Relaxed structures: P3121 GeO2(01-11) on Ia-3 Lu2O3(100)

3 cells of GeO2(01-11) on 1 of Lu2O3(100), with [1-101] along [001]; the film is strained by +2.2% and −2.0% in the plane and +0.5% along its normal. The learned potential PET-MAD placed the film on the substrate, for up to three pairs of terminations. DFT then relaxed up to 6 Å on each side of the interface, with the rest of the substrate held and the rest of the film rigid, and the same atoms of each slab alone.

The interface (54 Ge, 64 Lu and 204 O atoms), relaxed in r2SCAN+rVV10:
322
Lattice="10.2395 0 0 0 10.2395 0 0 0 57.6" pbc="T T F"
O 6.517 3.846 6.987
O 8.832 6.405 6.984
Lu 7.676 5.127 8.127
Lu 5.659 2.553 8.22
Lu 9.704 7.688 8.223
Lu 2.559 0.004 8.613
O 3.798 1.747 9.008
O 1.325 8.504 9.008
O 6.686 1.093 9.297
O 9.054 3.707 9.28
O 6.299 6.54 9.278
O 8.674 9.147 9.295
O 1.27 1.055 9.787
O 6.228 3.75 9.826
O 9.127 6.491 9.824
O 3.849 9.192 9.788
Lu 7.818 2.479 10.52
Lu 7.538 7.766 10.518
Lu 5.226 0.359 10.629
Lu 10.132 9.886 10.629
Lu 2.593 2.447 10.714
Lu 9.99 4.841 10.746
Lu 5.369 5.402 10.746
Lu 2.527 7.798 10.714
O 9.189 1.201 11.711
O 3.978 3.891 11.665
O 1.143 6.353 11.664
O 6.17 9.043 11.711
O 3.575 1.12 11.994
O 1.203 3.571 11.961
O 3.92 6.671 11.96
O 1.545 9.122 11.994
O 6.389 1.565 12.141
O 8.62 3.979 12.075
O 6.742 6.266 12.073
O 8.974 8.679 12.14
Lu 7.679 0.001 12.923
Lu 2.561 5.123 12.852
Lu 4.814 2.562 13.232
Lu 9.9 2.554 13.24
Lu 0.304 7.681 13.232
Lu 5.458 7.688 13.239
Lu 2.559 0 13.586
Lu 7.678 5.121 13.627
O 1.23 1.562 14.375
O 6.349 3.558 14.375
O 9.01 6.682 14.375
O 3.89 8.678 14.375
O 8.678 1.11 14.495
O 3.558 4.01 14.495
O 1.562 6.229 14.495
O 6.682 9.13 14.495
O 4.01 1.23 14.827
O 9.13 3.89 14.827
O 6.229 6.349 14.827
O 1.11 9.01 14.827
Lu 0 0.339 15.825
Lu 2.56 2.56 15.825
Lu 7.68 2.56 15.825
Lu 5.12 4.78 15.825
Lu 0 5.459 15.825
Lu 2.56 7.68 15.825
Lu 7.68 7.68 15.825
Lu 5.12 9.9 15.825
O 6.229 1.23 16.823
O 1.11 3.89 16.823
O 4.01 6.349 16.823
O 9.13 9.01 16.823
O 1.562 1.11 17.155
O 6.682 4.01 17.155
O 8.678 6.229 17.155
O 3.558 9.13 17.155
O 9.01 1.562 17.275
O 3.89 3.558 17.275
O 1.23 6.682 17.275
O 6.349 8.678 17.275
Lu 7.68 0 18.045
Lu 2.56 5.12 18.045
Lu 0.339 2.56 18.385
Lu 5.459 2.56 18.385
Lu 4.78 7.68 18.385
Lu 9.9 7.68 18.385
Lu 2.56 0 18.724
Lu 7.68 5.12 18.724
O 3.89 1.562 19.494
O 9.01 3.558 19.494
O 6.349 6.682 19.494
O 1.23 8.678 19.494
O 6.682 1.11 19.615
O 1.562 4.01 19.615
O 3.558 6.229 19.615
O 8.678 9.13 19.615
O 1.11 1.23 19.947
O 6.229 3.89 19.947
O 9.13 6.349 19.947
O 4.01 9.01 19.947
Lu 5.12 0.339 20.945
Lu 2.56 2.56 20.945
Lu 7.68 2.56 20.945
Lu 0 4.78 20.945
Lu 5.12 5.459 20.945
Lu 2.56 7.68 20.945
Lu 7.68 7.68 20.945
Lu 0 9.9 20.945
O 9.13 1.23 21.943
O 4.01 3.89 21.943
O 1.11 6.349 21.943
O 6.229 9.01 21.943
O 3.558 1.11 22.275
O 8.678 4.01 22.275
O 6.682 6.229 22.275
O 1.562 9.13 22.275
O 6.349 1.562 22.395
O 1.23 3.558 22.395
O 3.89 6.682 22.395
O 9.01 8.678 22.395
Lu 2.567 5.117 23.129
Lu 7.674 10.232 23.138
Lu 4.774 2.547 23.51
Lu 9.927 2.558 23.49
Lu 0.347 7.68 23.515
Lu 5.424 7.678 23.515
Lu 2.583 10.219 23.84
Lu 7.674 5.11 23.892
O 1.267 1.564 24.568
O 3.875 8.658 24.629
O 8.684 1.12 24.674
O 3.525 3.984 24.687
O 1.601 6.232 24.68
O 6.666 9.114 24.7
O 6.327 3.581 24.755
O 9.041 6.622 24.767
O 4.051 1.202 25.029
O 1.109 9.011 25.018
O 9.121 3.872 25.064
O 6.217 6.345 25.086
Lu 0.071 0.348 26.006
Lu 7.721 2.409 25.97
Lu 4.929 4.777 26.026
Lu 0.221 5.369 25.979
Lu 7.637 7.789 25.968
Lu 5.09 9.91 26.115
Lu 2.666 2.452 26.161
Lu 2.454 7.752 26.198
O 8.977 9.153 26.764
O 6.404 1.124 26.942
O 3.87 6.297 27.037
O 1.161 3.771 27.068
O 1.539 1.06 27.333
O 3.902 3.651 27.41
O 1.194 6.503 27.408
O 3.688 8.999 27.405
O 9.053 1.691 27.474
O 6.417 8.629 27.518
Lu 7.798 10.201 28.063
Lu 2.458 5.021 28.319
Lu 4.823 7.546 28.369
Lu 0.51 2.334 28.553
O 6.308 5.946 28.79
O 2.372 2.941 29.52
O 0.262 4.436 29.563
O 9.088 9.986 29.682
O 3.375 6.812 29.783
Ge 6.969 5.902 30.356
Ge 3.581 2.573 30.626
O 7.941 7.392 30.6
O 0.997 8.019 30.584
O 1.141 0.707 30.737
O 4.496 1.031 30.661
O 4.598 3.995 30.726
Ge 0.086 9.512 30.727
O 7.909 4.482 30.783
Ge 9.648 4.42 31.033
Ge 2.536 7.44 31.143
O 5.794 6.196 31.699
O 6.363 9.418 31.725
O 9.937 2.845 31.868
Ge 5.468 0.618 32.031
Ge 4.403 5.196 31.986
Ge 7.88 8.468 31.956
Ge 1.118 1.856 32.082
O 3.137 8.841 32.132
O 2.743 2.49 32.215
O 9.961 5.671 32.246
O 2.84 6.025 32.198
O 9.401 9.281 32.239
O 6.339 2.066 32.4
O 0.99 0.868 33.519
O 4.478 4.333 33.528
O 7.741 7.623 33.474
O 4.578 0.272 33.77
Ge 0.401 5.605 33.829
Ge 3.697 8.861 33.772
O 8.259 0.829 33.927
Ge 7.255 2.241 33.869
O 8.003 3.791 33.92
O 1.428 4.189 33.97
O 1.2 7.168 33.969
O 4.819 7.567 33.969
Ge 3.075 4.12 34.542
Ge 9.871 0.681 34.576
Ge 6.443 7.501 34.594
O 6.13 2.208 35.217
O 9.543 5.621 35.217
O 2.717 9.034 35.217
Ge 4.572 1.434 35.312
O 3.208 2.53 35.308
Ge 7.985 4.847 35.312
O 6.621 5.943 35.308
Ge 1.159 8.26 35.312
O 10.034 9.356 35.308
O 9.948 1.999 35.726
O 3.122 5.412 35.726
O 6.535 8.825 35.726
O 4.529 0.641 36.86
O 7.942 4.054 36.86
O 1.116 7.467 36.86
O 1.641 0.696 37.249
O 5.054 4.109 37.249
O 8.467 7.522 37.249
Ge 0.533 2.054 37.259
Ge 3.947 5.467 37.259
Ge 7.36 8.88 37.259
O 8.121 0.206 37.353
O 1.295 3.619 37.353
O 4.708 7.032 37.353
Ge 3.208 0.537 37.997
Ge 6.621 3.951 37.997
Ge 10.035 7.364 37.997
O 9.696 2.055 38.641
O 2.869 5.468 38.641
O 6.283 8.881 38.641
Ge 8.138 1.281 38.736
O 6.774 2.377 38.732
Ge 1.311 4.694 38.736
O 10.187 5.79 38.732
Ge 4.724 8.108 38.736
O 3.36 9.203 38.732
O 3.275 1.846 39.15
O 6.688 5.259 39.15
O 10.101 8.672 39.15
O 8.095 0.488 40.284
O 1.268 3.901 40.284
O 4.682 7.314 40.284
O 5.207 0.543 40.673
Ge 4.099 1.901 40.683
O 8.62 3.956 40.673
Ge 7.513 5.314 40.683
O 1.794 7.369 40.673
Ge 0.686 8.728 40.683
O 1.448 0.053 40.777
O 4.861 3.466 40.777
O 8.274 6.879 40.777
Ge 6.774 0.385 41.421
Ge 10.187 3.798 41.421
Ge 3.361 7.211 41.421
O 3.022 1.902 42.064
O 6.435 5.316 42.064
O 9.848 8.729 42.064
Ge 1.464 1.129 42.16
O 0.1 2.224 42.156
Ge 4.877 4.542 42.16
O 3.513 5.637 42.156
Ge 8.29 7.955 42.16
O 6.926 9.05 42.156
O 6.841 1.693 42.574
O 0.014 5.106 42.574
O 3.428 8.52 42.574
O 1.421 0.335 43.708
O 4.834 3.748 43.708
O 8.248 7.162 43.708
O 8.773 0.39 44.096
Ge 7.665 1.749 44.106
O 1.946 3.803 44.096
Ge 0.839 5.162 44.106
O 5.36 7.216 44.096
Ge 4.252 8.575 44.106
O 8.427 3.313 44.2
O 1.601 6.726 44.2
O 5.014 10.139 44.2
Ge 0.105 0.254 44.843
Ge 3.518 3.667 44.843
Ge 6.931 7.08 44.843
O 3.561 2.012 45.403
O 6.974 5.426 45.403
O 0.148 8.839 45.403
Ge 4.919 0.984 45.559
O 6.579 1.719 45.604
Ge 8.332 4.397 45.559
O 9.992 5.132 45.604
Ge 1.506 7.81 45.559
O 3.165 8.546 45.604
O 0.243 1.468 46.061
O 3.656 4.882 46.061
O 7.069 8.295 46.061
O 4.841 0.115 47.057
O 8.254 3.528 47.057
O 1.427 6.941 47.057
Ge 6.92 2.502 47.493
O 5.331 3.159 47.535
Ge 0.094 5.915 47.493
O 8.744 6.572 47.535
Ge 3.507 9.328 47.493
O 1.918 9.985 47.535
Ge 1.04 1.307 47.64
Ge 4.454 4.72 47.64
Ge 7.867 8.133 47.64
O 2.149 2.616 47.839
O 5.562 6.029 47.839
O 8.975 9.442 47.839
O 7.246 1.286 48.596
O 0.42 4.7 48.596
O 3.833 8.113 48.596
O 10.096 1.42 48.876
O 3.269 4.833 48.876
O 6.683 8.246 48.876
Ge 8.721 0.355 49.214
Ge 1.895 3.768 49.214
Ge 5.308 7.181 49.214
O 1.658 3.19 50.746
O 5.071 6.603 50.746
O 8.484 10.016 50.746

The strained slab of P3121 GeO2(01-11) alone (54 Ge and 108 O atoms), relaxed in r2SCAN+rVV10:
162
Lattice="10.2395 0 0 0 10.2395 0 0 0 35.84" pbc="T T F"
O 9.386 9.211 6.948
O 5.834 5.559 6.983
Ge 6.662 5.794 8.368
O 1.58 2.567 8.521
Ge 10.019 9.262 8.45
O 4.296 1.02 8.776
O 7.752 7.14 8.754
O 4.226 3.867 8.86
O 7.645 4.261 8.874
O 0.591 7.633 9.002
O 1.062 0.06 9.065
Ge 3.228 2.467 9.05
Ge 8.944 3.937 9.877
O 5.677 6.026 9.924
O 8.859 9.459 9.872
Ge 5.334 0.541 10.044
Ge 1.023 1.529 10.009
Ge 1.879 7.445 10.046
Ge 7.565 8.34 9.967
O 5.957 9.189 9.993
Ge 4.25 5.1 10.086
O 2.667 5.91 10.094
O 9.628 2.41 10.195
O 6.285 1.904 10.545
O 9.729 5.354 10.512
O 2.924 8.755 10.518
O 2.686 2.058 10.694
O 0.816 0.658 11.611
O 7.651 7.587 11.58
O 4.322 4.276 11.654
O 4.545 0.178 12.024
Ge 0.302 5.416 12.04
O 1.07 7.05 12.022
Ge 7.149 2.017 12.055
O 7.901 3.626 12.06
O 1.353 4.063 12.137
Ge 3.724 8.815 12.05
O 8.112 0.609 12.235
O 4.731 7.429 12.204
Ge 9.791 0.561 12.723
Ge 2.997 3.965 12.718
Ge 6.395 7.386 12.737
O 6.037 2.078 13.396
O 9.45 5.491 13.396
O 2.623 8.904 13.396
Ge 4.478 1.304 13.491
O 3.114 2.4 13.487
Ge 7.892 4.717 13.491
O 6.528 5.813 13.487
Ge 1.065 8.13 13.491
O 9.941 9.226 13.487
O 9.855 1.869 13.905
O 3.029 5.282 13.905
O 6.442 8.695 13.905
O 4.436 0.511 15.039
O 7.849 3.924 15.039
O 1.022 7.337 15.039
O 1.548 0.565 15.428
Ge 0.44 1.924 15.438
O 4.961 3.979 15.428
Ge 3.853 5.337 15.438
O 8.374 7.392 15.428
Ge 7.266 8.75 15.438
O 8.028 0.075 15.532
O 1.202 3.489 15.532
O 4.615 6.902 15.532
Ge 3.115 0.407 16.176
Ge 6.528 3.821 16.176
Ge 9.941 7.234 16.176
O 9.602 1.925 16.82
O 2.776 5.338 16.82
O 6.189 8.751 16.82
Ge 8.044 1.151 16.915
O 6.68 2.247 16.911
Ge 1.218 4.564 16.915
O 10.094 5.66 16.911
Ge 4.631 7.978 16.915
O 3.267 9.073 16.911
O 3.181 1.716 17.329
O 6.595 5.129 17.329
O 10.008 8.542 17.329
O 8.002 0.358 18.463
O 1.175 3.771 18.463
O 4.588 7.184 18.463
O 5.114 0.413 18.852
Ge 4.006 1.771 18.862
O 8.527 3.826 18.852
Ge 7.419 5.184 18.862
O 1.7 7.239 18.852
Ge 0.593 8.598 18.862
O 4.768 3.336 18.956
O 8.181 6.749 18.956
O 1.355 10.162 18.956
Ge 6.681 0.255 19.6
Ge 10.094 3.668 19.6
Ge 3.268 7.081 19.6
O 2.929 1.772 20.243
O 6.342 5.185 20.243
O 9.755 8.598 20.243
Ge 1.371 0.998 20.339
O 0.007 2.094 20.334
Ge 4.784 4.412 20.339
O 3.42 5.507 20.334
Ge 8.197 7.825 20.339
O 6.833 8.92 20.334
O 6.747 1.563 20.753
O 10.161 4.976 20.753
O 3.334 8.389 20.753
O 1.328 0.205 21.887
O 4.741 3.618 21.887
O 8.154 7.031 21.887
O 8.68 0.26 22.275
Ge 7.572 1.618 22.285
O 1.853 3.673 22.275
Ge 0.746 5.032 22.285
O 5.266 7.086 22.275
Ge 4.159 8.445 22.285
O 8.334 3.183 22.379
O 1.508 6.596 22.379
O 4.921 10.009 22.379
Ge 0.012 0.123 23.022
Ge 3.425 3.537 23.022
Ge 6.838 6.95 23.022
O 3.467 1.882 23.582
O 6.881 5.295 23.582
O 0.054 8.709 23.582
Ge 4.826 0.854 23.738
Ge 8.239 4.267 23.738
Ge 1.413 7.68 23.738
O 6.485 1.589 23.783
O 9.898 5.002 23.783
O 3.072 8.415 23.783
O 0.149 1.338 24.24
O 3.562 4.752 24.24
O 6.976 8.165 24.24
O 8.16 3.398 25.236
O 1.334 6.811 25.236
O 4.747 10.224 25.236
Ge 6.827 2.372 25.672
O 5.238 3.029 25.714
Ge 0.001 5.785 25.672
O 8.651 6.442 25.714
Ge 3.414 9.198 25.672
O 1.825 9.855 25.714
Ge 0.947 1.177 25.818
Ge 4.36 4.59 25.818
Ge 7.774 8.003 25.818
O 2.055 2.486 26.018
O 5.469 5.899 26.018
O 8.882 9.312 26.018
O 7.153 1.156 26.775
O 0.326 4.569 26.775
O 3.74 7.983 26.775
O 10.002 1.29 27.055
O 3.176 4.703 27.055
O 6.589 8.116 27.055
Ge 8.628 0.225 27.393
Ge 1.801 3.638 27.393
Ge 5.215 7.051 27.393
O 1.565 3.06 28.925
O 4.978 6.473 28.925
O 8.391 9.886 28.925

The interface (54 Ge, 64 Lu and 204 O atoms), relaxed in r2SCAN+rVV10:
322
Lattice="10.2395 0 0 0 10.2395 0 0 0 57.6" pbc="T T F"
O 8.641 6.395 6.9
Lu 4.771 7.437 8.106
Lu 9.754 7.615 8.107
Lu 2.535 0.127 8.442
Lu 7.916 5.096 8.356
O 1.357 8.552 8.837
O 3.85 1.578 9.076
O 9.248 3.618 9.115
O 6.37 6.756 9.056
O 3.634 6.191 9.164
O 4.071 9.027 9.2
O 8.786 9.011 9.19
O 6.956 0.855 9.328
O 6.459 3.995 9.545
O 1.242 1.13 9.637
O 9.104 6.34 9.672
Lu 5.287 0.431 10.331
Lu 7.758 2.461 10.29
Lu 5.215 5.334 10.519
Lu 2.547 7.615 10.505
Lu 7.63 7.798 10.545
Lu 10.178 9.929 10.509
Lu 2.668 2.428 10.601
Lu 10.121 4.731 10.656
O 1.131 6.339 11.51
O 9.194 1.216 11.594
O 4.031 3.875 11.563
O 6.14 9.032 11.557
O 1.57 9.105 11.818
O 3.576 1.097 11.893
O 1.256 3.55 11.888
O 8.688 4.011 11.938
O 6.685 6.244 11.878
O 6.373 1.624 11.965
O 3.877 6.683 11.98
O 8.98 8.693 12.029
Lu 7.64 0.053 12.759
Lu 2.584 5.116 12.77
Lu 4.822 2.536 13.11
Lu 9.899 2.548 13.118
Lu 0.331 7.689 13.102
Lu 5.445 7.681 13.101
Lu 2.564 10.225 13.438
Lu 7.667 5.125 13.457
O 1.23 1.562 14.243
O 6.349 3.558 14.243
O 9.01 6.682 14.243
O 3.89 8.678 14.243
O 8.678 1.11 14.363
O 3.558 4.01 14.363
O 1.562 6.229 14.363
O 6.682 9.13 14.363
O 4.01 1.23 14.695
O 9.13 3.89 14.696
O 6.229 6.349 14.695
O 1.11 9.01 14.696
Lu 0 0.339 15.693
Lu 2.56 2.56 15.693
Lu 7.68 2.56 15.693
Lu 5.12 4.78 15.693
Lu 0 5.459 15.693
Lu 2.56 7.68 15.693
Lu 7.68 7.68 15.693
Lu 5.12 9.9 15.693
O 6.229 1.23 16.691
O 1.11 3.89 16.691
O 4.01 6.349 16.691
O 9.13 9.01 16.691
O 1.562 1.11 17.023
O 6.682 4.01 17.023
O 8.678 6.229 17.023
O 3.558 9.13 17.023
O 9.01 1.562 17.144
O 3.89 3.558 17.144
O 1.23 6.682 17.144
O 6.349 8.678 17.144
Lu 7.68 0 17.914
Lu 2.56 5.12 17.914
Lu 0.339 2.56 18.253
Lu 5.459 2.56 18.253
Lu 4.78 7.68 18.253
Lu 9.9 7.68 18.253
Lu 2.56 0 18.593
Lu 7.68 5.12 18.593
O 3.89 1.562 19.363
O 9.01 3.558 19.363
O 6.349 6.682 19.363
O 1.23 8.678 19.363
O 6.682 1.11 19.483
O 1.562 4.01 19.483
O 3.558 6.229 19.483
O 8.678 9.13 19.483
O 1.11 1.23 19.815
O 6.229 3.89 19.815
O 9.13 6.349 19.815
O 4.01 9.01 19.815
Lu 5.12 0.339 20.813
Lu 2.56 2.56 20.813
Lu 7.68 2.56 20.813
Lu 0 4.78 20.813
Lu 5.12 5.459 20.813
Lu 2.56 7.68 20.813
Lu 7.68 7.68 20.813
Lu 0 9.9 20.813
O 9.13 1.23 21.811
O 4.01 3.89 21.811
O 1.11 6.349 21.811
O 6.229 9.01 21.811
O 3.558 1.11 22.143
O 8.678 4.01 22.143
O 6.682 6.229 22.143
O 1.562 9.13 22.143
O 6.349 1.562 22.263
O 1.23 3.558 22.263
O 3.89 6.682 22.263
O 9.01 8.678 22.263
Lu 7.674 0.023 23.017
Lu 2.575 5.097 23.043
Lu 4.821 2.594 23.34
Lu 9.931 2.547 23.377
Lu 0.312 7.678 23.366
Lu 5.406 7.695 23.378
Lu 2.567 0.01 23.747
Lu 7.692 5.148 23.72
O 1.264 1.564 24.547
O 6.388 3.6 24.454
O 8.68 1.123 24.589
O 3.562 3.958 24.613
O 1.561 6.252 24.581
O 6.616 9.185 24.587
O 9.004 6.671 24.666
O 3.861 8.692 24.65
O 4.149 1.249 24.798
O 9.179 3.892 24.911
O 6.205 6.379 24.891
O 1.046 9.001 24.867
Lu 10.184 0.269 25.908
Lu 7.723 2.639 25.901
Lu 5.102 4.828 25.924
Lu 0.128 5.419 25.887
Lu 7.522 7.815 25.908
Lu 5.104 9.972 25.949
Lu 2.735 2.436 25.988
Lu 2.399 7.677 26.006
O 3.744 6.219 26.691
O 2.757 0.33 26.831
O 8.929 9.086 26.785
O 6.274 1.325 26.893
O 1.267 3.854 26.892
O 6.731 4.08 27.205
O 1.086 6.611 27.28
O 6.254 8.792 27.291
O 1.531 0.966 27.371
O 9.039 1.577 27.394
O 3.988 3.53 27.475
Lu 7.618 10.192 28.025
Lu 2.542 5.358 28.128
Lu 0.379 2.649 28.308
Lu 5.694 2.778 28.37
O 9.478 4.348 28.862
O 3.047 7.206 29.22
O 6.399 0.979 29.503
O 1.837 3.217 29.734
Ge 8.782 4.498 30.396
Ge 1.926 7.755 30.376
O 0.914 9.178 30.37
O 4.413 2.472 30.494
O 7.626 3.155 30.62
O 0.906 6.294 30.596
Ge 9.348 9.412 30.588
O 7.905 6.027 30.687
O 4.295 9.778 30.75
Ge 5.3 0.943 30.814
Ge 2.778 2.85 31.109
O 9.255 0.87 31.499
O 9.857 4.272 31.802
O 5.973 7.814 31.834
Ge 7.893 1.89 31.854
Ge 1.081 5.226 31.947
O 2.624 4.354 32.043
Ge 6.897 6.372 32.032
O 2.853 7.754 31.958
Ge 4.369 8.567 32.012
O 9.195 8.265 32.093
O 6.32 1.133 32.216
O 2.498 1.475 32.18
O 5.952 4.952 32.344
O 8.024 2.76 33.377
O 1.026 6.094 33.474
O 4.488 9.489 33.496
Ge 1.735 1.375 33.745
O 7.766 6.684 33.749
Ge 8.655 8.367 33.699
Ge 5.054 4.789 33.831
O 0.697 2.776 33.866
O 4.345 3.216 33.869
O 4.055 6.211 33.903
O 7.505 9.637 33.914
O 0.907 10.076 33.889
Ge 9.322 2.88 34.501
Ge 2.413 6.303 34.505
Ge 5.876 9.725 34.517
O 5.719 1.049 35.245
O 2.797 1.371 35.154
Ge 4.355 2.144 35.249
O 9.132 4.462 35.245
O 6.21 4.784 35.154
Ge 7.768 5.558 35.249
O 2.306 7.875 35.245
O 9.623 8.197 35.154
Ge 0.942 8.971 35.249
O 9.218 1.58 35.664
O 2.391 4.993 35.664
O 5.804 8.406 35.664
O 4.397 2.938 36.798
O 7.811 6.351 36.798
O 0.984 9.764 36.798
Ge 8.393 1.525 37.196
O 7.285 2.883 37.186
Ge 1.567 4.938 37.196
O 0.459 6.296 37.186
Ge 4.98 8.351 37.196
O 3.872 9.709 37.186
O 0.805 3.373 37.29
O 4.218 6.786 37.29
O 7.631 10.199 37.29
Ge 5.718 3.041 37.935
Ge 9.131 6.454 37.935
Ge 2.305 9.867 37.935
O 9.47 1.524 38.578
O 2.644 4.937 38.578
O 6.057 8.35 38.578
O 2.153 1.202 38.669
Ge 0.789 2.297 38.673
O 5.566 4.615 38.669
Ge 4.202 5.71 38.673
O 8.979 8.028 38.669
Ge 7.615 9.124 38.673
O 5.652 1.733 39.088
O 9.065 5.146 39.088
O 2.239 8.559 39.088
O 0.832 3.091 40.222
O 4.245 6.504 40.222
O 7.658 9.917 40.222
Ge 4.827 1.677 40.62
O 3.72 3.036 40.61
Ge 8.24 5.09 40.62
O 7.133 6.449 40.61
Ge 1.414 8.504 40.62
O 0.306 9.862 40.61
O 4.065 0.113 40.714
O 7.478 3.526 40.714
O 0.652 6.939 40.714
Ge 2.152 3.194 41.358
Ge 5.565 6.607 41.358
Ge 8.978 10.02 41.358
O 5.904 1.676 42.002
O 9.317 5.089 42.002
O 2.491 8.503 42.002
O 8.826 1.354 42.093
Ge 7.462 2.45 42.097
O 2 4.768 42.093
Ge 0.636 5.863 42.097
O 5.413 8.181 42.093
Ge 4.049 9.276 42.097
O 2.086 1.885 42.511
O 5.499 5.298 42.511
O 8.912 8.712 42.511
O 7.505 3.243 43.645
O 0.679 6.657 43.645
O 4.092 10.07 43.645
Ge 1.261 1.83 44.044
O 0.153 3.189 44.034
Ge 4.674 5.243 44.044
O 3.567 6.602 44.034
Ge 8.087 8.656 44.044
O 6.98 10.015 44.034
O 0.499 0.266 44.138
O 3.912 3.679 44.138
O 7.326 7.092 44.138
Ge 8.822 3.325 44.78
Ge 1.995 6.738 44.78
Ge 5.408 10.151 44.78
O 5.365 1.566 45.341
O 8.779 4.979 45.341
O 1.952 8.393 45.341
O 2.348 1.859 45.541
Ge 4.007 2.595 45.496
O 5.761 5.272 45.541
Ge 7.42 6.008 45.496
O 9.174 8.686 45.541
Ge 0.594 9.421 45.496
O 8.684 2.11 45.998
O 1.858 5.523 45.998
O 5.271 8.937 45.998
O 0.673 0.051 46.994
O 4.086 3.464 46.994
O 7.499 6.877 46.994
Ge 2.006 1.077 47.43
Ge 5.419 4.49 47.43
Ge 8.832 7.903 47.43
O 3.595 0.42 47.472
O 7.008 3.833 47.472
O 0.182 7.246 47.472
Ge 7.886 2.272 47.577
Ge 1.06 5.685 47.577
Ge 4.473 9.098 47.577
O 6.778 0.963 47.777
O 10.191 4.376 47.777
O 3.364 7.789 47.777
O 1.68 2.292 48.533
O 5.093 5.705 48.533
O 8.507 9.118 48.533
O 9.07 2.159 48.813
O 2.244 5.572 48.813
O 5.657 8.985 48.813
Ge 0.205 3.224 49.152
Ge 3.619 6.637 49.152
Ge 7.032 10.05 49.152
O 7.269 0.389 50.683
O 0.442 3.802 50.683
O 3.855 7.215 50.683
